Relaxed surfaces of Ba7Hf4O17 (C2/c)

Miller indices refer to the conventional cell with roughly a = 49.3 Å, b = 4.2 Å, c = 8.4 Å, beta = 95.0°. A slab's termination, or an adsorbate's site, needn't be the most stable one. Unless it was free, the lattice is the bulk crystal's, which may come from another functional.

A (11-1) slab (42 Ba, 24 Hf and 102 O atoms), relaxed in r2SCAN+rVV10 with the first 56 atoms held:
168
Lattice="9.3385 0 0 -2.8692 24.5901 0 0 0 26.6172" pbc="T T F"
O 7.473 6.542 11.635
O 2.756 8.632 11.648
O 2.027 14.014 11.642
O 2.786 4.465 11.744
Hf 2.79 6.569 11.66
O -0.182 11.208 11.74
Hf 2.793 2.389 11.806
O 7.466 2.386 11.799
Ba 2.612 11.248 11.843
O 2.791 0.308 11.886
O -0.083 20.743 12.049
Hf -0.076 22.817 11.958
O 4.597 22.82 11.951
Hf -0.08 18.638 12.119
O 4.602 18.663 12.092
O -0.111 16.579 12.26
Ba -0.006 8.535 12.516
O 6.281 14.044 12.472
O 4.662 6.577 12.585
Ba -0.257 13.985 12.644
O 4.662 2.42 12.737
Ba -0.007 4.479 12.662
Ba -0.008 0.342 12.813
O 1.792 22.855 12.889
Ba 6.711 11.29 12.982
O 1.792 18.698 13.042
Ba 6.461 20.795 12.965
Ba 6.46 16.74 13.11
O 0.174 11.231 13.155
O 6.565 8.695 13.367
O 1.852 6.612 13.535
Hf 6.534 6.637 13.508
O 6.537 4.532 13.578
O 6.532 0.376 13.74
O 1.857 2.454 13.675
Hf 6.53 2.457 13.668
Ba 3.842 14.027 13.783
O -1.012 22.889 13.828
Hf 3.661 22.886 13.82
O 6.636 14.067 13.887
O 3.668 20.81 13.883
O 4.427 11.261 13.984
O 3.698 16.642 13.978
O -1.018 18.733 13.991
Hf 3.664 18.706 13.966
Ba 3.73 8.603 14.38
Ba 3.727 4.548 14.529
O 8.396 6.645 14.452
O 3.082 11.31 14.546
O 8.396 2.489 14.605
Ba 3.726 0.411 14.681
O 1.501 14.101 14.815
Ba 0.857 20.864 14.832
O 5.526 22.923 14.757
O 5.526 18.766 14.909
Ba 0.854 16.808 14.982
O 4.106 7.815 7.424
O 4.382 4.109 7.681
O 4.433 0.149 7.855
O 1.598 11.129 7.891
Ba 4.258 10.916 8
O 1.525 20.768 7.973
Hf 4.748 6.149 8.094
O 0.359 6.433 8.141
O 4.142 13.233 8.101
O 1.369 16.958 8.109
Hf 4.765 2.178 8.247
O 0.328 2.242 8.303
Hf 1.899 22.741 8.393
Hf 1.905 18.752 8.543
O -2.535 22.7 8.453
O -1.079 13.866 8.603
Ba 1.901 13.909 8.619
O 6.878 18.483 8.612
Ba 1.821 8.313 8.744
Ba 1.654 4.322 8.89
O 6.474 6.432 8.911
Ba 1.663 0.199 9.045
O 6.45 2.26 9.091
Ba -1.199 20.661 9.195
O 3.585 22.736 9.24
Ba -0.699 11.114 9.263
O 1.962 11.152 9.326
Ba -0.97 16.605 9.349
O 3.618 18.612 9.387
O 3.72 6.319 9.747
Hf 8.465 6.498 9.658
O 3.692 2.259 9.836
Hf 8.463 2.311 9.835
O -0.883 8.568 9.855
Ba 5.705 13.96 9.889
O 8.42 4.396 9.97
O 6.25 11.091 10.024
O -0.741 13.841 10.001
Hf 5.598 22.74 9.986
O 0.825 22.789 9.983
O 8.411 0.242 10.138
Hf 5.623 18.544 10.117
O 0.851 18.742 10.187
O 5.57 20.679 10.271
O 5.547 16.524 10.468
Ba 5.768 8.451 10.675
O 4.937 11.072 10.67
O 0.93 6.51 10.815
Ba 5.772 4.414 10.935
O 0.922 2.353 10.97
Ba 5.765 0.272 11.081
O 3.357 13.974 11.065
O -1.945 22.798 11.121
Ba 2.911 20.724 11.237
Ba 2.889 16.687 11.282
O -1.94 18.632 11.282
O 5.511 6.648 15.331
Hf 0.897 6.694 15.408
O 0.159 14.141 15.369
Hf 0.881 2.521 15.516
O 5.478 2.521 15.488
O 0.95 4.595 15.477
O 0.963 8.789 15.478
O 0.965 0.45 15.619
O 7.204 11.229 15.564
Ba 0.649 11.421 15.577
O 2.609 22.96 15.64
Hf -1.985 22.957 15.665
O 2.644 18.838 15.772
O -1.91 20.9 15.769
Hf -1.972 18.779 15.867
O 7.363 16.73 16.096
O 2.77 6.626 16.399
O 4.342 14.167 16.351
Ba 7.534 8.522 16.482
Ba 7.206 14.067 16.501
O 2.767 2.551 16.554
O -0.097 23.017 16.705
Ba 7.583 4.58 16.815
Ba 4.772 11.418 16.78
O -0.072 18.936 16.819
Ba 7.582 0.496 16.941
O 7.517 11.239 16.987
Ba 4.661 16.999 17.021
Hf 4.778 6.698 17.141
Ba 4.737 21.002 17.083
O 4.424 8.735 17.151
Hf 4.779 2.572 17.31
O 0.18 6.702 17.309
O 0.196 2.588 17.443
O 4.408 4.633 17.524
Hf 1.917 23.041 17.464
O 2.42 11.431 17.648
Hf 1.944 18.929 17.591
O -2.666 23.049 17.594
O 4.403 0.525 17.665
O 4.722 14.137 17.747
Ba 1.729 14.19 17.77
O 1.637 16.921 17.785
O 6.645 18.993 17.75
O 1.548 21.014 17.847
Ba 1.906 8.792 17.897
Ba 1.768 4.654 17.969
O 6.506 6.745 17.969
Ba 1.769 0.536 18.113
O 6.516 2.596 18.111
O 1.101 11.377 18.199
O -0.623 14.703 18.307
Ba -1.095 21.011 18.267
O 3.656 23.095 18.256
O 3.695 18.939 18.376
Ba -0.893 17.004 18.578

A (11-3) slab (70 Ba, 40 Hf and 170 O atoms), relaxed in r2SCAN+rVV10 with the first 113 atoms held:
280
Lattice="15.0654 0 0 -2.9381 24.582 0 0 0 28.8452" pbc="T T F"
Ba 1.691 24.401 12.107
O 12.162 1.897 12.161
Ba 4.629 3.957 12.215
Ba 4.927 13.461 12.174
O 7.694 13.525 12.249
O 12.162 6.055 12.269
Ba 4.632 8.014 12.321
O 3.938 10.715 12.301
O 4.658 16.062 12.423
O 5.386 10.681 12.479
Hf 4.596 18.123 12.515
O 12.105 18.149 12.532
O 4.603 20.228 12.567
Hf 4.59 22.304 12.629
O 12.116 22.307 12.634
O -0.011 1.882 12.743
Hf 7.528 1.885 12.738
Ba 7.865 10.739 12.745
O 4.594 24.386 12.681
O 7.541 3.961 12.784
Hf 7.535 6.066 12.843
O -0.022 6.04 12.859
O 7.594 8.129 12.856
O 10.606 10.699 12.877
Ba 7.485 16.175 13.047
O -0.049 18.134 13.101
Ba 7.484 20.232 13.156
O -0.049 22.292 13.21
O 2.89 1.867 13.319
Ba 7.484 24.37 13.265
Ba 10.423 3.927 13.373
O 2.89 6.025 13.428
Ba 10.422 7.984 13.482
O 7.301 13.459 13.652
O 10.312 16.03 13.673
O 2.863 18.119 13.67
Hf 10.371 18.093 13.686
O 10.365 20.198 13.746
Ba 10.042 13.419 13.784
O 2.852 22.277 13.786
Hf 10.378 22.274 13.791
O 10.374 24.355 13.848
O 5.79 1.852 13.895
Hf 13.316 1.855 13.9
O 13.303 3.931 13.962
O 5.802 6.01 13.997
Hf 13.31 6.036 14.014
O 13.249 8.096 14.106
O 12.521 13.478 14.05
O -1.097 13.444 14.228
Ba -1.791 16.145 14.208
O 10.212 10.634 14.28
O 5.744 18.103 14.26
Ba -1.788 20.202 14.314
Ba 12.98 10.697 14.355
O 5.745 22.262 14.368
Ba -1.788 24.34 14.423
O 8.683 1.837 14.477
Ba 1.15 3.897 14.531
Ba 1.448 13.401 14.49
O 8.683 5.995 14.586
Ba 1.154 7.953 14.637
O 0.459 10.654 14.617
O 4.215 13.464 14.565
O 1.179 16.002 14.739
O 1.907 10.621 14.795
Hf 1.118 18.063 14.831
O 8.626 18.088 14.848
O 1.124 20.168 14.883
Hf 1.111 22.243 14.945
O 8.637 22.247 14.95
O 1.115 24.325 14.997
Hf 4.05 1.825 15.054
O 11.576 1.821 15.059
O 4.062 3.901 15.1
Ba 4.386 10.679 15.061
Hf 4.057 6.006 15.16
O 11.565 5.979 15.175
O 4.115 8.069 15.172
O 7.127 10.639 15.193
Ba 4.006 16.115 15.363
O 11.538 18.073 15.417
Ba 4.005 20.171 15.472
O 11.538 22.231 15.526
O 14.476 1.806 15.635
Ba 4.005 24.31 15.581
Ba 6.944 3.866 15.689
O -0.589 5.965 15.744
Ba 6.943 7.923 15.798
O 3.822 13.399 15.968
O 6.833 15.969 15.99
Hf 6.892 18.032 16.002
O -0.616 18.059 15.986
Ba 6.563 13.359 16.1
O 6.887 20.137 16.062
O -0.627 22.217 16.103
Hf 6.899 22.213 16.107
O 2.312 1.791 16.211
Hf 9.838 1.794 16.216
O 6.896 24.295 16.164
O 9.825 3.87 16.278
O 2.323 5.95 16.313
Hf 9.831 5.975 16.33
O 9.77 8.036 16.422
O 9.042 13.417 16.366
O 10.49 13.384 16.544
Ba 9.795 16.085 16.524
O 6.734 10.574 16.596
O 2.266 18.043 16.576
Ba 9.798 20.141 16.63
Ba 9.501 10.637 16.671
O 2.266 22.201 16.684
Ba 9.799 24.28 16.739
Ba 7.959 4.382 8.043
O 3.718 22.544 7.98
O 4.085 18.159 8.143
O 6.665 6.454 8.196
O 2.707 10.872 8.235
O 7.06 2.027 8.352
Ba 5.059 20.51 8.412
O 6.797 22.492 8.697
O 9.655 6.02 8.942
Ba -0.746 24.423 8.949
O 4.941 0.003 9.134
Ba 2.148 4.023 9.054
O 5.005 4.088 9.064
Ba 2.204 8.337 9.12
Ba 2.088 13.514 9.105
Hf 2.396 18.156 9.203
O 2.353 20.307 9.201
Ba 5.053 24.314 9.25
O 2.408 16.087 9.262
Hf 2.304 22.317 9.296
Hf 5.381 2 9.366
O 4.506 13.551 9.442
Hf 5.229 6.171 9.475
Ba 5.044 16.199 9.454
O 4.736 8.175 9.561
Ba 4.972 10.844 9.615
O 5.952 13.545 9.632
O 8.356 16.612 9.573
Ba 8.163 8.006 9.732
O 2.347 10.865 9.666
Ba 8.463 13.337 9.818
O 11.199 13.455 9.782
O 0.571 1.996 9.879
O 7.503 10.752 9.935
O 12.363 18.17 9.857
O -2.465 22.625 9.884
O 0.467 6.064 10.018
O 8.317 20.334 9.976
O 8.95 10.672 10.119
O 8.311 24.579 10.119
O 11.38 3.876 10.214
O 0.463 22.481 10.229
O 3.38 2.061 10.267
O 3.299 6 10.347
O 0.579 18.147 10.26
Hf 8.047 18.35 10.348
Hf 7.886 22.387 10.264
O 11.273 7.958 10.444
Ba 11.384 10.688 10.441
Hf 10.812 5.998 10.497
O -0.995 10.723 10.456
Hf 10.994 1.929 10.625
Ba 11.056 16.243 10.671
Ba 11.201 20.311 10.784
O 3.377 18.152 10.891
O 3.424 22.5 10.89
O 6.209 1.908 11.118
O 6.285 6.139 11.12
Ba 11.095 24.35 11.055
Ba 14.027 4.016 11.181
O 10.753 13.395 11.2
Hf -1.243 18.105 11.19
Ba 13.838 8.009 11.295
O 6.36 18.153 11.27
Hf -1.21 22.248 11.432
O 9.325 1.883 11.544
Ba -1.611 13.495 11.475
O 0.886 13.493 11.546
O -1.364 16.025 11.498
O -1.248 20.231 11.485
Hf 1.721 1.897 11.602
O 6.426 22.392 11.553
O -1.137 24.441 11.552
O 1.721 4.004 11.658
Hf 1.677 6.113 11.683
O 1.692 8.188 11.678
O 9.33 6.075 11.767
O 2.324 13.456 11.819
O 13.665 10.678 11.879
Ba 1.564 16.189 11.875
O 9.201 18.178 11.89
O 9.302 22.378 11.902
Ba 1.381 10.81 11.988
Ba 1.596 20.153 12.002
O 5.156 1.72 16.88
Ba 12.862 3.878 16.903
O 5.251 5.947 16.91
Ba 13.048 13.297 16.885
Ba 12.871 7.89 17.002
O 12.103 10.644 16.991
O 0.771 13.424 16.951
O 5.087 18.028 17.04
O 12.726 15.908 17.123
O -2.378 20.079 17.127
O 7.981 1.709 17.234
Hf 12.748 18.021 17.187
O 5.083 22.207 17.244
O -2.344 24.265 17.216
O 0.604 3.871 17.323
O 0.721 8.076 17.301
O 13.539 10.604 17.274
Hf -2.378 22.26 17.335
Ba 0.968 10.589 17.393
Hf 0.57 1.79 17.534
O 8.056 5.966 17.541
O 3.67 10.711 17.632
Ba 0.574 16.122 17.584
Hf 0.599 5.951 17.657
O 8.135 17.948 17.711
Ba 0.372 20.115 17.689
O 8.185 22.103 17.688
Ba 0.304 24.343 17.945
O 10.932 1.663 17.964
O 11.032 5.95 17.957
Ba 3.222 3.766 18.077
Ba 3.351 7.842 18.189
Hf 3.44 22.175 18.212
Hf 3.633 18.113 18.35
O 13.833 1.726 18.437
O 0.357 13.38 18.372
Ba 3.04 13.422 18.415
O 3.161 16.149 18.401
Hf 6.377 5.756 18.476
O 11.133 18.089 18.514
O 10.966 21.942 18.473
Hf 6.548 1.717 18.553
O 13.843 5.954 18.583
O 3.074 20.221 18.613
O 5.476 13.412 18.706
O 3.212 24.11 18.708
O 6.106 3.775 18.804
O -1.093 17.98 18.821
O 1.997 1.701 18.885
O 6.923 13.325 18.885
O -1.132 21.881 18.872
O 2.041 5.959 18.996
O 3.224 10.654 19.049
Ba 5.96 10.741 19.033
Ba 6.279 16.084 19.126
O 6.047 7.499 19.243
O 8.474 10.549 19.199
O 12.087 13.224 19.185
Ba 9.458 13.256 19.247
O 9.694 15.902 19.245
Ba 9.404 7.887 19.4
O 9.921 10.546 19.383
Hf 9.197 17.928 19.364
Hf 9.027 22.117 19.437
Hf 12.123 1.716 19.539
O 9.207 24.116 19.487
Hf 12.025 5.897 19.646
O 12.022 8.011 19.572
O 12.047 3.791 19.659
Ba 12.335 10.561 19.74
Ba 12.219 15.776 19.711
Ba 6.435 24.364 19.677
O 9.381 19.973 19.798
Ba 12.246 20.157 19.826
O 4.815 18.087 19.878
O 7.635 1.659 20.118
Ba 9.408 3.567 20.523
O 7.351 22.03 20.471
O 11.72 13.218 20.613
O 7.775 17.583 20.645
O 10.347 5.959 20.714
O 10.72 1.553 20.91
Ba 6.53 19.7 20.863

A (11-2) slab (56 Ba, 32 Hf and 136 O atoms), relaxed in r2SCAN+rVV10 with the first 92 atoms held:
224
Lattice="11.816 0 0 -3.0069 24.5737 0 0 0 27.643" pbc="T T F"
Ba 6.137 13.628 12.033
Ba 9.144 10.922 12.08
Hf 8.858 2.07 12.347
O 8.869 4.146 12.34
O 8.914 8.315 12.303
O 6.661 10.856 12.306
O 3.59 13.664 12.274
O 5.909 16.234 12.269
Ba 2.892 16.363 12.327
Ba 8.803 16.363 12.323
Hf -0.067 18.296 12.338
Hf 5.856 18.296 12.323
O -0.072 20.402 12.349
Ba 2.895 20.421 12.335
O 5.862 20.402 12.323
Ba 8.803 20.421 12.335
Hf -0.061 22.479 12.342
Hf 5.851 22.479 12.338
O -0.064 24.561 12.35
Ba 2.895 24.561 12.345
O 5.855 24.561 12.339
Ba 8.803 24.561 12.345
Hf 2.946 2.07 12.351
Ba -0.006 4.127 12.354
O 2.935 4.146 12.366
Ba 5.902 4.127 12.354
Hf 2.941 6.252 12.366
Hf 8.864 6.252 12.351
Ba -0.006 8.185 12.366
Ba 5.906 8.185 12.362
O 2.888 8.314 12.42
O 5.207 10.884 12.415
O 2.136 13.692 12.383
O -0.117 16.234 12.386
Ba -0.347 13.627 12.609
Ba 2.66 10.92 12.656
O 8.755 13.662 13.016
O -0.068 10.854 13.127
O 1.466 2.063 13.83
O 4.424 2.063 13.826
O 7.381 2.063 13.823
O 10.332 2.063 13.826
O 1.457 6.223 13.848
O 4.424 6.223 13.835
O 7.391 6.223 13.823
O 10.332 6.223 13.835
O -1.55 18.319 13.82
O 1.417 18.319 13.808
O 4.383 18.319 13.795
O 7.324 18.319 13.808
O -1.541 22.479 13.82
O 1.417 22.479 13.817
O 4.374 22.479 13.813
O 7.325 22.479 13.817
O 5.908 13.688 14.516
O 8.901 10.88 14.627
Ba 6.187 10.915 15.034
Ba 3.18 13.622 14.987
O 0.633 13.657 15.228
O 2.952 16.228 15.223
Hf -0.011 2.063 15.305
Hf 5.901 2.063 15.301
O -0.022 4.14 15.32
Ba 2.945 4.121 15.308
O 5.912 4.14 15.294
Ba 8.853 4.121 15.308
Hf -0.016 6.246 15.32
Hf 5.907 6.246 15.305
Ba 2.949 8.179 15.316
Ba 8.853 8.179 15.32
O 5.957 8.308 15.257
O 3.704 10.85 15.26
O -0.821 13.686 15.337
O 8.742 16.227 15.34
Ba -0.065 16.357 15.281
Ba 5.846 16.357 15.277
Hf 2.9 18.29 15.277
Hf 8.792 18.29 15.292
Ba -0.062 20.415 15.289
O 2.905 20.396 15.277
Ba 5.846 20.415 15.289
O 8.787 20.396 15.303
Hf 2.894 22.472 15.292
Hf 8.798 22.472 15.296
Ba -0.062 24.555 15.298
O 2.898 24.555 15.293
Ba 5.846 24.555 15.298
O 8.795 24.555 15.304
O -0.069 8.308 15.374
O 2.25 10.878 15.369
Ba -0.297 10.914 15.61
Ba 8.512 13.62 15.563
Ba 8.434 4.486 7.486
O 7.168 6.531 7.942
O 4.277 22.505 8.036
O 10.203 6.173 8.086
O 7.307 22.518 8.086
O 7.672 2.187 8.202
O 4.53 18.24 8.212
O 1.175 18.24 8.266
O 1.073 22.524 8.322
O 0.008 13.566 8.469
O 2.993 10.87 8.639
O 9.024 16.599 8.852
Ba 5.556 20.549 8.886
Ba 5.656 24.318 8.901
O 0.268 3.985 9.003
Ba 9.115 13.558 9.025
O 0.188 0.117 9.123
Ba 8.868 8.166 9.125
Ba 0.299 10.895 9.13
O 9.021 20.401 9.137
O 5.676 4.217 9.174
O 0.235 8.097 9.324
O 9.662 10.846 9.302
O 6.589 13.61 9.347
Ba 5.582 16.336 9.342
Ba 0.084 16.352 9.325
Hf 2.874 18.3 9.294
Ba 0.144 20.401 9.276
Hf 2.8 22.485 9.285
O 5.81 0.164 9.418
Hf -0.204 6.13 9.408
O 8.206 10.886 9.426
Hf 8.664 22.48 9.383
Hf 6.19 2.143 9.455
Hf 6.018 6.292 9.481
O 5.132 13.621 9.478
Hf 8.834 18.414 9.528
Ba 0.083 24.429 9.485
Hf -0.028 2.057 9.574
Ba 3.017 4.149 9.635
O 5.573 8.299 9.618
Ba 5.652 10.962 9.573
Ba 2.633 13.652 9.616
O 2.847 20.409 9.554
Ba 2.911 8.298 9.653
O 2.849 16.161 9.652
O -0.123 13.502 9.949
O 2.888 10.889 10.113
O 4.276 2.185 10.727
O -1.442 22.554 10.741
O 1.428 2.118 10.838
O 10.376 2.051 10.849
O 1.53 6.067 10.775
O 4.31 6.165 10.786
O -1.577 18.31 10.846
O 7.353 18.301 10.761
O 7.347 6.289 10.9
O 7.489 22.499 10.946
O 4.417 22.561 10.886
O 10.445 6.213 10.966
O 1.408 18.295 10.995
O 4.339 18.269 10.992
O 7.228 2.134 11.078
O 1.494 22.582 11.053
O 8.891 13.735 11.55
O 0.057 10.831 11.667
O 5.783 13.71 15.976
O 8.766 10.806 16.093
O 4.346 1.96 16.59
O 4.433 6.247 16.648
O -1.387 22.408 16.565
O 10.168 2.042 16.697
O 1.501 6.273 16.651
O -1.507 18.253 16.743
O 7.212 18.329 16.677
O 1.424 1.981 16.757
O 7.417 6.232 16.797
O 4.412 22.424 16.805
O 7.28 22.491 16.794
O 7.282 1.988 16.902
O 10.303 6.241 16.882
O 1.53 18.377 16.857
O 4.31 18.475 16.868
O 1.565 22.357 16.916
O 2.952 13.653 17.53
O 5.964 11.039 17.694
O 2.991 8.381 17.991
Ba 3.207 10.89 18.027
O 0.268 16.243 18.025
Ba 2.929 16.244 17.99
Ba 2.823 20.393 18.008
O 2.994 4.133 18.089
Hf 8.823 6.128 18.115
Ba 0.188 13.58 18.07
Hf 5.868 22.485 18.069
Ba 5.757 0.113 18.158
O 0.708 10.921 18.165
O 9.45 13.656 18.217
Hf -0.178 18.25 18.162
Hf 6.044 18.412 18.235
Hf -0.35 22.399 18.188
O 0.03 24.378 18.225
Hf 8.992 2.062 18.26
Hf 2.967 6.241 18.349
Ba 0.258 8.206 18.301
Ba 5.756 8.19 18.318
O -0.749 10.932 18.296
O 7.994 13.696 18.341
O 5.606 16.445 18.319
Hf 3.04 2.057 18.358
Ba 5.696 4.14 18.367
O 8.635 4.14 18.506
Ba 5.541 13.647 18.513
Ba 8.789 16.375 18.518
O 0.164 20.325 18.469
O 5.652 24.425 18.52
Ba 8.541 10.984 18.618
O 5.572 20.557 18.64
Ba 0.185 0.224 18.742
Ba 0.285 3.993 18.757
O 8.633 7.943 18.791
O 2.847 13.672 19.004
O 5.832 10.976 19.174
O 4.767 2.018 19.321
O 1.31 6.301 19.431
O 4.665 6.302 19.377
O -1.832 22.355 19.441
O 1.563 2.037 19.607
O 10.349 2.024 19.557
O 7.453 18.369 19.557
O -1.328 18.011 19.701
Ba 9.222 20.056 20.157

A (11-1) slab (42 Ba, 24 Hf and 102 O atoms), relaxed in r2SCAN+rVV10 with the first 67 atoms held:
168
Lattice="9.3385 0 0 -2.8692 24.5901 0 0 0 27.6883" pbc="T T F"
O 6.533 6.44 11.748
Ba 1.865 8.398 11.68
Ba 1.864 4.343 11.825
Ba 1.614 13.848 11.808
O 6.532 2.283 11.9
Ba 1.863 0.205 11.977
Ba -0.757 11.153 12.146
Ba -1.006 20.658 12.128
O 3.663 22.718 12.053
O 3.663 18.561 12.205
O 2.044 11.094 12.318
Ba -1.007 16.603 12.274
O -0.903 8.558 12.53
O 8.407 4.395 12.741
O 3.723 6.475 12.698
Hf 8.405 6.5 12.671
O 3.728 2.318 12.839
Hf 8.401 2.321 12.831
O 8.403 0.239 12.903
Ba 5.713 13.89 12.947
O -0.832 13.93 13.05
O 5.539 20.673 13.046
Hf 5.531 22.749 12.984
O 0.859 22.752 12.991
O 6.298 11.124 13.148
O 5.569 16.506 13.142
Hf 5.534 18.569 13.13
O 0.852 18.596 13.155
Ba 5.601 8.466 13.543
O 0.928 6.509 13.616
Ba 5.597 4.411 13.693
O 4.953 11.174 13.71
Ba 5.597 0.274 13.844
O 0.928 2.352 13.768
O -1.941 22.786 13.92
O 3.372 13.964 13.979
Ba 2.727 20.727 13.996
Ba 2.724 16.672 14.145
O -1.942 18.629 14.073
O 7.473 6.542 14.534
O 2.756 8.632 14.547
O 2.027 14.014 14.541
O 2.786 4.465 14.642
Hf 2.79 6.569 14.559
O -0.182 11.208 14.638
Hf 2.793 2.389 14.705
O 7.466 2.386 14.697
Ba 2.612 11.248 14.742
O 2.791 0.308 14.785
O 4.597 22.82 14.85
O -0.083 20.743 14.947
Hf -0.076 22.817 14.857
Hf -0.08 18.638 15.017
O 4.602 18.663 14.99
O -0.111 16.579 15.158
Ba -0.006 8.535 15.415
O 6.281 14.044 15.37
O 4.662 6.577 15.483
Ba -0.257 13.985 15.543
O 4.662 2.42 15.636
Ba -0.007 4.479 15.56
Ba -0.008 0.342 15.712
O 1.792 22.855 15.788
Ba 6.711 11.29 15.881
O 1.792 18.698 15.94
Ba 6.461 20.795 15.863
Ba 6.46 16.74 16.009
O 0.435 13.717 7.833
O 0.367 7.811 8.384
Ba 1.039 11.303 8.464
O 5.558 22.521 8.527
O 0.607 4.134 8.659
O 5.532 18.372 8.735
Ba 0.947 20.621 8.68
Ba 0.898 16.37 8.844
O 0.809 0.224 9.035
Hf 0.99 6.144 9.07
O 5.857 6.457 9.132
O -1.699 20.569 9.143
Ba 7.477 13.801 9.198
Hf 1.032 2.192 9.276
O 5.877 2.186 9.257
O 0.809 13.712 9.272
O 2.628 22.388 9.318
Hf -2.069 22.68 9.338
O -1.112 11.059 9.383
O -1.598 16.484 9.35
O 2.54 18.384 9.403
Hf -2.049 18.508 9.482
Ba 7.392 8.316 9.703
Ba 4.278 24.528 9.678
Ba 7.195 4.279 9.855
O 2.699 6.41 9.934
Ba 4.501 20.607 9.913
O 6.892 11.072 9.957
O 2.717 2.312 10.118
O -0.109 22.623 10.199
O 5.231 13.874 10.263
Ba 4.516 16.646 10.275
O -0.054 18.561 10.3
O -0.019 6.283 10.747
Hf 4.686 6.45 10.693
Hf 4.737 2.259 10.833
O 0.005 2.315 10.907
O 1.773 11.032 10.868
O 3.92 13.858 10.899
O 4.678 4.368 10.992
O 4.597 8.568 11.008
Ba 4.576 11.119 10.98
O 4.661 0.199 11.135
Hf 1.775 22.751 11.068
O 6.558 22.687 11.166
O 6.576 18.529 11.32
Hf 1.798 18.551 11.259
O 1.722 20.599 11.273
O 1.665 16.401 11.405
O -1.201 13.902 11.635
O 0.171 11.223 16.064
O 1.751 6.597 16.404
Hf 6.522 6.618 16.406
O 6.663 8.711 16.371
Hf 6.523 2.432 16.532
O 6.592 4.509 16.511
O 6.629 0.362 16.614
O 1.737 2.379 16.575
Ba 3.748 14.001 16.668
O 3.647 20.785 16.746
Hf 3.6 22.816 16.716
O 4.415 11.241 16.836
O 6.545 14.093 16.827
O 3.728 16.57 16.756
O -0.965 22.957 16.881
Hf 3.644 18.641 16.979
O -0.956 18.908 16.996
O 8.38 6.515 17.42
Ba 3.799 8.499 17.389
O 3.098 11.228 17.459
Ba 3.848 0.551 17.618
O 8.394 2.364 17.645
O 5.577 22.887 17.68
Ba 3.84 4.545 17.807
O 1.439 14.054 17.759
O 5.631 18.759 17.759
Ba 1.153 20.812 17.801
Ba 0.931 16.806 17.967
Hf 1.036 6.636 18.225
O 5.789 6.686 18.296
O 0.104 14.08 18.335
Hf 1.056 2.486 18.407
O 5.79 2.499 18.443
O 0.591 8.622 18.388
O 7.518 11.408 18.433
Ba 0.849 11.363 18.483
O 2.45 18.721 18.545
Hf -2.036 22.939 18.477
O 2.668 23.204 18.474
O 0.693 4.519 18.6
Hf -2.005 18.997 18.64
O 0.777 0.308 18.94
Ba 7.423 8.776 18.871
Ba 7.365 4.59 18.982
O 2.803 6.687 18.972
O 2.817 2.466 19.129
O -1.631 21.025 19.09
Ba 7.2 0.436 19.184
Ba 7.273 13.824 19.211
O -1.399 17.324 19.316
O 7.889 11.404 19.874

A (001) slab (28 Ba, 16 Hf and 68 O atoms), relaxed in r2SCAN+rVV10 with the first 54 atoms held:
112
Lattice="4.1797 0 0 2.0898 24.6686 0 0 0 32.0378" pbc="T T F"
O 2.007 9.21 12.289
O 1.509 14.617 12.382
O 4.162 7.13 12.47
Hf 2.079 7.156 12.468
O 2.071 5.058 12.654
Hf 2.087 2.989 12.835
O 4.175 2.986 12.835
O 2.082 0.915 13.018
O 2.085 23.513 13.2
Hf 4.177 23.509 13.201
O 4.161 21.441 13.382
Hf 4.169 19.343 13.568
O 2.072 19.369 13.565
O 3.599 11.882 13.654
O 4.096 17.288 13.747
Ba 3.772 14.692 13.976
Ba 4.177 9.264 14.376
O 2.09 7.313 14.55
O 4.705 11.994 14.598
Ba 4.18 5.222 14.734
O 2.09 3.169 14.915
Ba 4.18 1.098 15.098
O 4.18 23.696 15.28
Ba 2.09 21.643 15.461
O 1.565 14.871 15.597
O 4.18 19.552 15.645
Ba 2.092 17.601 15.819
Ba 2.497 12.173 16.219
O 2.173 9.576 16.449
O 2.671 14.983 16.542
Hf 2.101 7.522 16.627
O 4.198 7.496 16.63
O 2.108 5.424 16.813
Hf 2.093 3.355 16.995
O 4.185 3.352 16.995
O 2.098 1.281 17.177
O 2.095 23.879 17.36
Hf 4.183 23.875 17.36
O 4.198 21.807 17.542
O 2.108 19.735 17.725
Hf 4.191 19.709 17.727
O 4.76 12.248 17.813
O 4.263 17.655 17.906
Ba 4.587 15.058 18.136
Ba 4.182 9.63 18.536
O 2.09 7.679 18.71
O 3.654 12.36 18.758
Ba 4.18 5.588 18.894
O 2.09 3.535 19.075
Ba 4.18 1.464 19.257
O 4.18 24.062 19.439
Ba 2.09 22.009 19.62
O 2.615 15.237 19.756
O 4.18 19.918 19.804
Ba 2.513 11.324 7.892
O 2.343 13.691 8.141
O 4.191 6.715 8.361
Hf 2.101 6.752 8.433
O 2.112 8.769 8.35
O 2.098 4.653 8.518
Hf 2.09 2.621 8.787
O 4.181 2.609 8.758
O 2.091 0.557 8.871
O 2.089 23.185 9.117
O 4.181 21.132 9.235
Hf 4.178 23.167 9.151
Ba 4.4 14.495 9.302
O 4.704 11.465 9.353
Hf 4.176 19.039 9.527
O 2.09 19.075 9.452
O 4.199 17.055 9.795
Ba 4.204 8.883 10.176
O 3.631 11.532 10.332
O 2.093 6.845 10.397
Ba 4.18 4.846 10.528
O 2.089 2.787 10.744
Ba 4.178 0.725 10.887
O 4.178 23.354 11.106
Ba 2.085 21.267 11.265
O 2.554 14.447 11.404
O 4.174 19.297 11.475
Ba 2.08 17.172 11.567
Ba 1.665 11.867 11.96
Ba 2.115 17.938 20.041
Ba 1.807 12.588 20.434
O 1.988 9.955 20.652
O 1.511 15.322 20.677
O 4.139 7.845 20.795
Hf 2.051 7.887 20.826
O 2.053 5.797 20.981
Hf 2.077 3.723 21.189
O 4.165 3.734 21.166
O 2.071 1.666 21.335
O 2.078 24.287 21.529
Hf 4.169 24.257 21.551
O 4.153 22.211 21.699
Hf 4.158 20.098 21.912
O 2.065 20.187 21.867
O 3.804 12.503 22.042
O 4.1 18.078 22.14
Ba 4.094 9.909 22.626
Ba 4.021 15.306 22.763
Ba 4.158 5.896 22.911
O 2.05 8.055 22.867
O 4.902 12.493 22.934
O 2.08 3.931 23.215
Ba 4.167 1.798 23.282
Ba 2.073 22.38 23.624
O 4.174 24.481 23.577
O 1.932 16.116 23.883
O 4.166 20.398 23.95
Ba 2.041 18.475 24.055
